Relaxed crystal structures

ScRh2Sb (Fm-3m), relaxed in r2SCAN:
{"group": "Fm-3m", "cell": {"a": 6.417}, "sites": [["Sc", "4a", 0, 0, 0], ["Sb", "4b", 0.5, 0.5, 0.5], ["Rh", "8c", 0.25, 0.25, 0.25]]}

Sc2RuZn (Fm-3m), relaxed in r2SCAN:
{"group": "Fm-3m", "cell": {"a": 6.504}, "sites": [["Ru", "4a", 0, 0, 0], ["Zn", "4b", 0.5, 0.5, 0.5], ["Sc", "8c", 0.25, 0.25, 0.25]]}

ScTcRu2 (Fm-3m), relaxed in r2SCAN:
{"group": "Fm-3m", "cell": {"a": 6.242}, "sites": [["Sc", "4a", 0, 0, 0], ["Tc", "4b", 0.5, 0.5, 0.5], ["Ru", "8c", 0.25, 0.25, 0.25]]}

ScRh2Sb (I4/mmm), relaxed in r2SCAN:
{"group": "I4/mmm", "cell": {"a": 4.212, "c": 7.41}, "sites": [["Sc", "2a", 0, 0, 0], ["Sb", "2b", 0, 0, 0.5], ["Rh", "4d", 0, 0.5, 0.25]]}

ScRhPdSn (F-43m), relaxed in r2SCAN:
{"group": "F-43m", "cell": {"a": 6.473}, "sites": [["Sc", "4a", 0, 0, 0], ["Sn", "4b", 0.5, 0.5, 0.5], ["Rh", "4c", 0.25, 0.25, 0.25], ["Pd", "4d", 0.75, 0.75, 0.75]]}

ScPt (Pm-3m), relaxed in PBEsol:
{"group": "Pm-3m", "cell": {"a": 3.26}, "sites": [["Sc", "1a", 0, 0, 0], ["Pt", "1b", 0.5, 0.5, 0.5]]}

Sc2IrAu (Fm-3m), relaxed in r2SCAN:
{"group": "Fm-3m", "cell": {"a": 6.596}, "sites": [["Ir", "4a", 0, 0, 0], ["Au", "4b", 0.5, 0.5, 0.5], ["Sc", "8c", 0.25, 0.25, 0.25]]}

ScTaRh2 (Fm-3m), relaxed in r2SCAN:
{"group": "Fm-3m", "cell": {"a": 6.377}, "sites": [["Sc", "4a", 0, 0, 0], ["Ta", "4b", 0.5, 0.5, 0.5], ["Rh", "8c", 0.25, 0.25, 0.25]]}

ScZrRhPd (F-43m), relaxed in r2SCAN:
{"group": "F-43m", "cell": {"a": 6.569}, "sites": [["Sc", "4a", 0, 0, 0], ["Zr", "4b", 0.5, 0.5, 0.5], ["Rh", "4c", 0.25, 0.25, 0.25], ["Pd", "4d", 0.75, 0.75, 0.75]]}

ScHfRhPt (F-43m), relaxed in PBEsol:
{"group": "F-43m", "cell": {"a": 6.492}, "sites": [["Sc", "4a", 0, 0, 0], ["Hf", "4b", 0.5, 0.5, 0.5], ["Rh", "4c", 0.25, 0.25, 0.25], ["Pt", "4d", 0.75, 0.75, 0.75]]}

ScZrCoPt (F-43m), relaxed in r2SCAN:
{"group": "F-43m", "cell": {"a": 6.524}, "sites": [["Sc", "4a", 0, 0, 0], ["Zr", "4b", 0.5, 0.5, 0.5], ["Co", "4c", 0.25, 0.25, 0.25], ["Pt", "4d", 0.75, 0.75, 0.75]]}

ScTiRhPd (F-43m), relaxed in PBEsol:
{"group": "F-43m", "cell": {"a": 6.324}, "sites": [["Sc", "4a", 0, 0, 0], ["Ti", "4b", 0.5, 0.5, 0.5], ["Rh", "4c", 0.25, 0.25, 0.25], ["Pd", "4d", 0.75, 0.75, 0.75]]}

ScTiRhPd (F-43m), relaxed in r2SCAN:
{"group": "F-43m", "cell": {"a": 6.373}, "sites": [["Sc", "4a", 0, 0, 0], ["Ti", "4b", 0.5, 0.5, 0.5], ["Rh", "4c", 0.25, 0.25, 0.25], ["Pd", "4d", 0.75, 0.75, 0.75]]}
